Relaxed structures: Pm-3m YbPd(111) on P63/mmc Ru(0001)

1 cell of YbPd(111) on 3 of Ru(0001), with [1-10] along [1-100]; the film is strained by −2.5% and −2.5% in the plane and +2.8% along its normal. The learned potential PET-MAD placed the film on the substrate, for up to three pairs of terminations. DFT then relaxed up to 6 Å on each side of the interface, with the rest of the substrate held and the rest of the film rigid, and the same atoms of each slab alone.

The interface (6 Pd, 18 Ru and 6 Yb atoms), relaxed in r2SCAN+rVV10:
30
Lattice="0 4.6751 0 -4.0487 -2.3375 0 0 0 38.4" pbc="T T F"
Ru -4.048 -0.78 7.127
Ru -2.698 1.557 7.127
Ru -1.349 3.895 7.127
Ru -2.699 -1.558 9.179
Ru -1.349 0.78 9.179
Ru 0 3.117 9.179
Ru -2.7 1.557 11.33
Ru -0.001 1.557 11.33
Ru -1.35 3.895 11.33
Ru -4.047 0.779 13.485
Ru -1.35 0.778 13.482
Ru -2.697 3.115 13.483
Ru -4.043 -0.781 15.597
Ru -2.695 1.555 15.621
Ru -1.344 3.893 15.61
Ru -2.691 -1.546 17.666
Ru -1.323 0.765 17.663
Ru -0.008 3.102 17.663
Pd -1.35 -0.777 19.902
Yb -2.702 1.557 20.313
Pd -0.007 1.551 21.587
Yb -1.359 3.886 22.674
Pd -2.712 1.545 23.612
Yb -0.015 1.543 24.694
Pd -1.365 3.883 25.731
Yb -2.714 1.544 26.748
Pd -0.016 1.544 27.891
Yb -1.365 3.881 28.876
Pd -2.716 1.544 29.836
Yb -0.016 1.546 31.146

The strained slab of Pm-3m YbPd(111) alone (6 Pd and 6 Yb atoms), relaxed in r2SCAN+rVV10:
12
Lattice="0 4.6751 0 -4.0487 -2.3375 0 0 0 25.6" pbc="T T F"
Pd -1.367 -0.785 7.203
Yb -2.716 1.553 7.605
Pd -0.018 1.551 8.799
Yb -1.366 -0.782 9.938
Pd -2.715 1.555 10.909
Yb -0.016 1.555 11.975
Pd -1.363 -0.776 13.025
Yb -2.711 1.561 14.042
Pd -0.013 1.561 15.185
Yb -1.363 -0.777 16.17
Pd -2.713 1.561 17.13
Yb -0.013 1.562 18.441

The interface (6 Pd, 18 Ru and 6 Yb atoms), relaxed in r2SCAN+rVV10:
30
Lattice="0 4.6751 0 -4.0487 -2.3375 0 0 0 38.4" pbc="T T F"
Ru -4.048 -0.78 7.316
Ru -2.698 1.557 7.316
Ru -1.349 3.895 7.316
Ru -2.699 -1.558 9.368
Ru -1.349 0.78 9.368
Ru 0 3.117 9.368
Ru -2.7 1.557 11.52
Ru -0.001 1.557 11.52
Ru -1.35 3.895 11.52
Ru -1.349 0.778 13.675
Ru -2.698 3.114 13.676
Ru 0 3.116 13.674
Ru -4.042 -0.784 15.785
Ru -2.694 1.556 15.784
Ru -1.343 3.89 15.818
Ru -3.988 0.745 17.867
Ru -1.344 0.824 17.859
Ru -2.735 3.081 17.863
Yb -1.353 -0.766 20.198
Pd -2.704 1.57 20.322
Yb -0.003 1.568 21.95
Pd -1.35 -0.769 23.174
Yb -2.699 1.57 24.014
Pd -4.046 -0.763 25.074
Yb -1.345 -0.759 26.151
Pd -2.694 1.578 27.19
Yb -4.044 -0.76 28.213
Pd -1.345 -0.76 29.414
Yb -2.696 1.576 30.667
Pd -4.044 -0.764 30.932

The strained slab of Pm-3m YbPd(111) alone (6 Pd and 6 Yb atoms), relaxed in r2SCAN+rVV10:
12
Lattice="0 4.6751 0 -4.0487 -2.3375 0 0 0 25.6" pbc="T T F"
Yb -1.343 3.898 7.327
Pd -2.694 1.559 8.54
Yb -4.044 -0.781 9.518
Pd -1.345 3.895 10.485
Yb -2.693 1.56 11.584
Pd -4.039 -0.772 12.604
Yb -1.337 -0.768 13.658
Pd -2.687 1.569 14.697
Yb -4.037 -0.769 15.72
Pd -1.338 -0.769 16.922
Yb -2.688 1.567 18.174
Pd -4.037 -0.773 18.439
